Relaxed structures: amorphous In47Sn39Ga14 oxide

A learned potential made each cell by melting and quenching, and DFT then relaxed it at 0 K.

A cell of the glass, with its volume free (Ga5In17O61Sn14), relaxed in r2SCAN+rVV10:
97
Lattice="10.7521 0 0 0 10.7521 0 0 0 10.7521" pbc="T T T"
Sn 2.808 6.868 0.181
O 7.241 9.645 0.187
O 1.956 8.883 0.463
O 5.913 1.577 0.587
In 5.629 5.004 0.739
In 7.84 7.655 0.76
Sn 10.53 1.94 0.95
O 2.14 2.378 0.968
O 3.996 10.503 0.972
O 1.61 5.5 1.108
In 10.741 9.183 1.137
Sn 7.548 0.596 1.213
O 9.225 5.643 1.362
O 8.623 2.285 1.742
O 6.151 6.869 1.706
In 3.949 1.687 1.84
O 3.966 3.997 1.978
O 3.539 7.405 2.001
O 10.652 0.295 2.053
O 0.144 3.464 2.218
Ga 2.027 3.986 2.16
O 6.563 4.125 2.349
Ga 8.354 4.051 2.251
Sn 2.98 9.343 2.313
O 9.132 8.18 2.438
O 1.095 8.871 3.018
O 7.254 10.457 3.006
O 2.54 0.448 3.091
Ga 5.127 7.443 3.147
Sn 9.927 6.422 3.24
In 5.039 4.112 3.838
O 0.877 5.64 3.785
O 4.383 9.131 3.797
O 4.641 2.019 3.86
O 9 4.695 3.882
Sn 0.749 10.705 3.928
O 2.193 3.529 4.092
Sn 8.214 8.977 4.237
O 6.679 7.713 4.282
In 0.016 3.623 4.383
O 4.427 6.143 4.396
In 6.06 0.648 4.488
O 0.087 1.627 4.785
O 9.78 10.065 4.761
O 9.327 7.359 4.907
O 7.585 1.98 5.009
O 6.448 4.598 5.216
In 2.46 5.765 5.257
In 2.898 2.04 5.548
O 1.984 0.002 5.655
O 1.971 7.813 5.653
In 3.487 9.202 5.784
O 7.346 10.141 5.77
In 6.13 6.511 5.915
In 9.121 0.956 5.971
Ga 7.701 3.563 5.958
O 4.719 0.308 6.101
O 3.606 3.948 6.235
O 9.544 3.279 6.292
O 0.5 5.646 6.628
Ga 9.662 6.758 6.64
O 8.017 6.005 6.942
O 5.161 8.339 6.88
O 1.533 2.13 7.368
O 3.196 6.394 7.363
Sn 6.056 10.154 7.4
In 1.067 0.059 7.623
O 10.397 8.148 7.569
O 7.088 3.236 7.718
Sn 1.493 7.413 7.682
O 9.781 0.138 7.804
In 0.178 3.817 7.762
O 5.665 5.606 7.865
O 2.452 9.244 8.02
Sn 3.826 4.685 8.15
O 7.271 8.781 8.321
O 7.292 0.7 8.453
Sn 7.574 4.962 8.684
O 4.81 0.155 8.888
O 1.934 4.369 8.866
O 9.569 5.065 8.888
In 5.618 7.462 8.883
O 4.271 2.888 9.042
Sn 6.083 2.082 9.313
Sn 8.643 9.943 9.267
In 2.208 2.462 9.601
O 1.265 6.84 9.623
O 1.71 0.46 9.666
Sn 3.291 9.981 9.863
O 7.078 6.439 9.997
O 4.133 8.187 10.014
O 0.051 3.039 10.074
O 4.153 5.565 10.121
O 6.837 3.789 10.195
O 9.57 8.463 10.373
In 0.035 5.234 10.539
O 9.201 0.608 10.663

A cell of the glass, with its volume free (Ga5In17O61Sn14), relaxed in r2SCAN+rVV10:
97
Lattice="10.7131 0 0 0 10.7131 0 0 0 10.7131" pbc="T T T"
O 0.041 3.046 0.048
O 5.3 8.861 0.017
O 2.807 2.651 0.098
In 2.194 7.538 0.318
O 3.155 5.682 0.52
Ga 0.932 1.413 0.624
O 7.846 10.001 0.8
O 0.397 5.643 1.037
O 6.229 5.819 0.958
O 5.135 0.634 1.101
O 8.618 7.047 1.174
O 10.111 0.473 1.307
O 0.622 8.556 1.277
O 2.345 0.435 1.434
Sn 3.72 1.881 1.739
O 7.604 1.886 1.661
O 3.41 8.252 1.828
Sn 4.509 5.363 1.907
O 4.982 3.403 1.96
In 10.293 4.054 2.148
In 5.131 9.422 2.171
O 1.111 2.699 2.389
O 8.335 4.525 2.45
Ga 7.392 6.209 2.494
Sn 8.554 0.366 2.633
In 10.164 7.497 2.61
O 6.53 7.927 2.669
In 2.008 9.485 2.761
In 6.994 3.16 3.282
O 5.962 5.34 3.46
O 3.349 5.885 3.455
O 9.235 9.334 3.487
O 6.729 10.447 3.475
O 3.376 1.858 3.727
O 10.695 5.604 3.757
O 0.848 0.075 3.913
O 3.839 9.722 3.977
O 8.717 1.794 4.078
O 8.453 6.917 4.124
Sn 1.431 1.9 4.214
O 0.95 8.037 4.16
Sn 7.379 8.736 4.358
Sn 1.755 6.213 4.66
O 5.674 3.115 4.899
O 0.184 3.197 5.047
In 4.624 5.176 5.073
In 10.509 9.644 5.298
O 2.642 4.467 5.436
Sn 9.366 5.726 5.49
O 5.884 7.904 5.501
In 4.334 1.593 5.571
O 8.356 4.067 5.564
Sn 4.082 8.991 5.812
Ga 9.399 2.229 5.873
O 3.068 7.11 5.981
O 8.343 9.487 6.036
O 2.23 1.867 6.209
O 5.276 10.616 6.252
O 10.42 0.679 6.437
O 0.505 5.764 6.379
Sn 1.29 3.757 6.748
O 2.339 9.612 6.65
In 6.673 3.544 6.759
O 5.724 5.404 6.814
O 7.893 1.914 7.006
O 8.389 6.762 6.979
O 10.709 8.565 7.105
O 4.891 2.622 7.31
In 7.066 0.094 7.407
Sn 6.32 7.223 7.416
O 10.278 3.151 7.544
In 1.354 0.414 7.745
In 1.815 7.704 7.702
Ga 8.993 8.43 7.69
O 4.629 8.368 7.782
O 7.243 8.891 8.297
O 2.293 3.742 8.466
O 3.205 0.731 8.786
Sn 3.92 2.614 9.011
O 5.76 0.468 9.11
In 9.281 2.681 9.272
O 1.135 6.414 9.298
O 6.677 6.572 9.261
Sn 4.283 9.753 9.264
O 8.544 0.643 9.412
O 2.528 8.79 9.409
O 9.41 8.454 9.627
O 0.51 0.439 9.677
O 4.881 4.183 9.698
O 8.739 4.82 9.673
O 7.173 2.794 9.771
Sn 6.733 4.732 10.067
In 9.898 6.446 10.213
In 1.67 4.483 10.362
Ga 9.72 10.212 10.417
In 7.235 8.156 10.604
Sn 6.888 0.976 10.711

A cell of the glass, with its volume free (Ga5In17O61Sn14), relaxed in r2SCAN+rVV10:
97
Lattice="10.8557 0 0 0 10.8557 0 0 0 10.8557" pbc="T T T"
In 9.216 5.736 0.054
O 5.241 8.486 0.064
O 10.804 9.488 0.335
O 2.91 1.359 0.398
O 6.485 1.691 0.357
O 0.358 6.43 0.401
O 10.69 1.817 0.458
Sn 1.158 4.558 0.491
O 7.522 10.091 0.593
Sn 6.263 3.8 0.765
O 5.971 5.916 0.83
Sn 4.051 6.947 0.82
O 8.355 7.563 0.877
O 3.005 5.29 1.16
O 2.421 8.166 1.321
O 9.846 4.433 1.545
Ga 6.312 0.323 1.632
Sn 9.238 9.387 1.636
O 4.733 3.109 1.883
O 1.521 3.308 2.061
O 4.63 10.63 2.101
Sn 3.407 1.281 2.309
In 6.723 7.337 2.345
In 0.016 1.843 2.531
O 7.264 3.786 2.518
O 9.484 0.275 2.692
O 1.621 0.373 2.69
O 4.696 7.294 2.755
In 1.617 9.152 2.892
In 3.204 4.256 2.971
O 10.515 8.562 3.073
O 7.826 8.976 3.145
O 6.723 1.026 3.297
Sn 8.961 4.551 3.351
In 5.9 2.842 3.846
O 2.317 5.945 3.797
O 7.751 6.249 3.77
O 3.564 2.409 3.957
O 10.02 2.949 4.101
O 10.335 5.802 4.126
In 8.147 0.009 4.295
O 3.055 8.881 4.413
O 4.914 5.01 4.545
Sn 3.895 6.973 4.601
In 9.281 7.682 4.561
O 7.904 4.097 5.152
Sn 1.052 5.696 5.391
O 5.702 7.405 5.417
Ga 6.795 5.685 5.495
O 5.588 2.442 5.804
O 8.432 9.355 5.766
Ga 3.728 9.815 5.809
O 8.625 1.135 5.982
O 0.016 7.475 6.048
Sn 9.393 2.989 6.088
O 5.562 10.177 6.136
O 2.165 4.154 6.197
O 2.545 6.848 6.222
O 3.149 0.644 6.254
In 4.196 3.993 6.313
O 8.04 6.881 6.404
O 0.222 2.12 6.819
O 10.589 4.812 6.751
Sn 6.763 8.546 6.772
O 0.548 10.076 6.996
O 5.947 4.986 7.109
Ga 1.401 8.288 7.121
Ga 1.528 0.791 7.171
Sn 5.06 1.09 7.179
O 3.125 9.027 7.37
In 9.387 10.575 7.359
In 9.707 6.479 7.688
O 3.935 2.617 7.853
O 8.69 3.539 7.908
In 1.158 3.656 8.045
O 6.635 1.835 8.22
O 5.649 7.91 8.325
O 7.789 9.435 8.395
Sn 6.796 3.833 8.481
O 0.467 7.597 8.616
O 1.661 1.559 8.845
O 5.002 10.776 8.929
O 9.191 0.722 9.174
O 8.316 6.463 9.193
Sn 4.079 8.957 9.186
In 7.115 0.356 9.634
O 2.303 4.168 9.713
O 10.625 4.336 9.73
O 5.29 3.92 9.849
O 3.134 7.208 9.828
O 2.231 9.689 9.78
In 3.647 2.605 9.862
In 9.456 2.628 9.856
In 7.074 7.967 9.969
O 7.862 3.973 10.347
In 1.123 0.415 10.533
Sn 1.276 8.013 10.46

A cell of the glass, with its volume free (Ga5In17O63Sn15), relaxed in r2SCAN+rVV10:
100
Lattice="10.7987 0 0 0 10.7987 0 0 0 10.7987" pbc="T T T"
O 7.455 3.901 0.249
In 10.703 9.686 0.286
In 4.802 1.002 0.659
O 10.213 4.978 0.693
O 9.409 2.138 0.817
O 7.077 0.663 0.854
O 3.152 7.655 0.857
Sn 3.122 3.817 1.002
O 1.4 2.474 1.083
In 5.154 7.074 1.13
O 4.848 4.939 1.238
O 7.21 6.199 1.154
O 0.071 7.787 1.292
O 6.642 8.853 1.416
In 8.533 7.768 1.476
O 1.577 10.368 1.596
Ga 2.994 9.19 1.847
O 9.371 10.036 1.795
Sn 10.75 3.564 1.944
O 4.244 2.466 2.072
In 6.683 4.299 2.181
O 4.428 10.31 2.237
Sn 8.613 0.986 2.323
O 1.851 4.563 2.456
O 7.423 2.535 3.117
O 10.372 1.81 3.24
O 5.126 7.568 3.159
Sn 0.307 8.114 3.239
Sn 5.951 9.41 3.343
In 1.184 0.517 3.448
O 9.077 7.695 3.481
O 2.294 8.493 3.466
O 10.01 4.378 3.612
O 7.45 0.019 3.736
Ga 4.03 2.665 3.9
O 7.087 5.23 4.005
O 4.248 4.455 4.234
O 10.659 9.785 4.243
O 2.218 2.357 4.447
In 2.321 5.299 4.355
In 8.939 5.947 4.546
O 0.566 6.577 4.492
In 5.409 6.2 4.71
O 5.03 1.49 4.818
Sn 6.979 1.768 5.008
O 4.756 9.633 5.027
O 7.012 8.58 5.099
O 2.28 10.647 5.153
In 10.534 3.3 5.31
In 8.942 9.392 5.317
O 3.482 6.786 5.37
Sn 3.006 8.73 5.391
O 8.842 2.151 5.701
O 1.382 4.631 6.215
Sn 2.342 1.473 6.315
O 9.39 4.903 6.302
O 7.574 0.174 6.351
O 9.354 7.577 6.437
O 0.385 1.812 6.633
O 6.459 3.001 6.559
O 6.292 6.274 6.615
In 0.395 6.543 6.629
Sn 6.062 9.62 6.646
O 1.486 8.387 6.679
O 10.001 10.153 7.213
O 3.293 2.976 7.329
In 7.548 4.601 7.271
O 4.461 8.511 7.433
Sn 9.194 1.172 7.462
O 5.05 0.309 7.613
O 2.467 0.247 7.89
In 5.153 2.431 8.077
O 3.084 6.174 8.122
Sn 4.992 6.578 8.087
Sn 2.123 4.399 8.245
Sn 0.966 9.707 8.156
O 7.044 8.909 8.292
In 8.865 7.839 8.465
O 8.756 2.958 8.565
O 0.565 5.787 8.598
O 5.799 4.665 8.699
Ga 3.933 9.958 8.673
O 0.807 3.089 9.042
O 8.358 5.8 8.987
O 8.248 0.454 9.211
O 0.053 8.281 9.279
O 2.482 9.01 9.395
In 10.01 4.467 9.564
O 0.427 0.31 9.668
O 5.895 2.005 9.879
O 5.75 7.026 9.878
In 1.889 7.043 10.019
Ga 1.488 1.746 10.157
Ga 6.86 5.441 10.172
Sn 6.992 9.818 10.233
O 4.997 10.051 10.22
O 3.322 2.099 10.277
Sn 7.837 2.116 10.29
O 2.491 4.952 10.28
O 8.609 8.663 10.395

A cell of the glass, with its volume free (Ga5In17O61Sn14), relaxed in r2SCAN+rVV10:
97
Lattice="10.778 0 0 0 10.778 0 0 0 10.778" pbc="T T T"
O 0.544 7.887 0.148
In 6.972 10.719 0.242
O 6.361 2.129 0.386
O 6.842 4.975 0.38
O 0.851 5.121 0.357
Ga 9.496 8.383 0.431
O 10.055 10.219 0.364
Sn 0.488 3.121 0.514
O 7.463 8.649 0.662
O 9.042 6.544 0.835
O 2.661 9.813 0.834
In 4.863 5.302 1.126
O 4.753 7.473 1.308
O 0.607 1.323 1.407
O 3.394 1.933 1.433
O 8.018 0.771 1.925
Ga 6.84 2.368 2.243
Sn 2.382 0.442 2.32
Sn 9.905 0.297 2.423
O 0.044 3.802 2.383
O 3.267 4.845 2.381
In 8.989 5.079 2.364
In 1.419 5.633 2.376
O 5.665 3.923 2.511
O 9.358 9.026 2.597
In 7.447 8.204 2.71
O 1.981 7.508 3.033
In 3.877 8.228 3.011
O 5.516 1.447 3.131
O 7.4 6.232 3.067
O 0.827 10.254 3.182
In 3.901 2.988 3.29
O 8.071 3.358 3.281
O 10.424 6.243 3.439
O 3.757 10.223 3.492
In 0.265 8.375 3.736
O 2.119 1.984 3.751
Ga 0.58 2.967 4.102
O 6.188 9.005 4.109
O 10.041 1.461 4.157
In 6.422 4.878 4.236
O 4.552 6.901 4.505
Sn 5.452 0.141 4.602
O 1.671 4.656 4.624
Ga 8.637 2.406 5.111
O 10.046 3.911 5.139
O 4.617 4.13 5.069
O 7.249 0.859 5.312
Sn 0.009 5.783 5.446
Sn 3.308 5.602 5.495
O 10.163 7.827 5.473
O 4.401 1.5 5.694
O 7.31 3.628 5.837
O 6.867 6.294 5.826
O 1.759 6.789 5.949
Sn 5.78 7.981 5.981
O 4.767 9.725 6.214
O 1.669 10.122 6.322
O 1.55 2.09 6.71
Sn 0.156 0.638 6.798
O 9.323 1.848 6.853
In 5.292 2.953 6.885
O 9.529 10.045 6.916
O 9.456 6.052 6.969
O 7.327 8.745 7.041
In 3.332 0.378 7.099
Sn 7.754 5.066 7.139
O 4.225 7.052 7.058
In 7.69 0.349 7.299
O 3.345 4.57 7.33
Sn 9.323 8.131 7.322
In 2.32 8.277 7.262
O 5.942 4.692 7.969
O 6.665 2.065 8.205
Sn 2.025 3.309 8.197
O 3.786 2.052 8.342
O 0.774 4.867 8.297
O 0.475 7.947 8.252
Sn 4.396 5.765 8.716
O 2.996 9.621 8.739
O 0.42 0.451 8.851
O 8.345 5.023 9.045
O 8.134 0.119 9.334
O 8.851 7.846 9.32
O 2.861 6.935 9.455
O 5.678 7.163 9.519
Sn 0.877 6.401 9.577
In 7.394 3.297 9.78
Ga 9.712 0.813 9.863
O 1.847 2.557 10.003
O 4.184 4.338 10.143
In 1.258 9.717 10.08
Sn 7.527 6.605 10.221
O 5.073 10.603 10.348
In 4.291 1.928 10.384
O 9.478 2.575 10.446
In 4.225 8.704 10.381

A cell of the glass, with its volume free (Ga5In17O61Sn14), relaxed in r2SCAN+rVV10:
97
Lattice="10.7743 0 0 0 10.7743 0 0 0 10.7743" pbc="T T T"
Sn 9.304 7.321 0.039
O 7.978 8.844 0.008
Sn 9.031 4.314 0.098
Sn 3.314 0.732 0.225
O 7.294 0.69 0.204
In 3.694 7.874 0.332
O 10.745 8.62 0.449
In 0.28 1.764 0.507
O 4.403 9.868 0.573
O 5.754 7.739 1.199
In 6.373 9.703 1.202
O 1.715 0.318 1.407
O 9.739 0.343 1.434
O 5.868 5.041 1.5
O 8.625 6.124 1.55
O 3.848 2.122 1.624
O 9.361 3.152 1.644
O 3.466 6.185 1.765
O 1.259 2.967 1.972
In 8.265 1.448 2.297
In 0.211 9.64 2.252
O 2.024 8.456 2.398
In 4.994 3.525 2.58
Sn 5.411 6.591 2.725
O 6.499 2.187 2.989
In 2.4 1.6 3.085
O 7.046 10.405 3.069
O 0.292 5.894 3.161
In 10.693 3.701 3.269
Sn 2.235 6.554 3.287
O 9.446 8.507 3.264
O 4.147 10.717 3.292
Sn 9.129 6.514 3.546
O 4.145 7.668 3.909
O 5.277 5.087 4.018
O 7.122 7.174 4.009
Sn 2.921 9.347 3.999
O 1.138 10.649 4.035
O 9.349 1.944 4.122
O 8.97 4.558 4.173
Sn 5.643 0.881 4.281
O 4.104 2.348 4.336
In 7.937 9.162 4.601
O 1.162 2.558 4.75
O 2.228 5.082 4.726
O 1.747 7.778 4.967
Ga 8.339 3.282 5.345
Sn 10.726 0.967 5.363
O 9.627 6.799 5.587
O 6.766 2.205 5.671
In 5.971 6.159 5.68
O 6.447 10.354 5.706
In 2.985 3.365 5.775
O 9.179 10.446 5.798
In 0.693 5.924 5.879
O 3.389 9.872 5.86
O 4.673 4.56 6.508
O 7.462 4.63 6.578
Ga 2.699 8.144 6.573
O 9.363 2.231 6.679
O 4.473 7.45 6.736
Sn 7.759 0.721 6.911
O 7.16 7.475 6.908
O 1.087 1.068 7.047
Ga 6.058 3.457 7.228
O 3.813 1.977 7.332
O 2.018 6.53 7.404
In 8.761 6.296 7.515
O 1.538 9.249 7.506
Sn 2.914 0.118 7.596
O 1.961 3.799 7.569
O 10.496 5.052 7.722
In 5.891 8.754 7.926
In 0.199 2.749 8.043
In 3.983 5.929 8.101
O 6.922 2.084 8.19
O 4.626 10.195 8.335
O 7.641 10.136 8.361
O 5.214 4.227 8.889
O 10.224 7.565 8.865
Sn 3.359 3.177 9.015
Sn 1.039 5.988 9.15
Sn 0.762 9.216 9.376
O 10.278 0.046 9.457
O 5.091 7.135 9.462
O 2.334 10.481 9.557
O 2.797 5.06 9.679
O 8.145 5.94 9.66
O 9.959 2.872 9.804
O 4.646 1.854 9.948
O 2.055 7.649 9.865
Ga 6.466 2.03 9.975
O 1.959 2.175 9.975
Ga 8.587 10.412 9.99
In 6.159 5.521 10.341
O 7.198 3.586 10.602
O 10.63 5.597 10.727
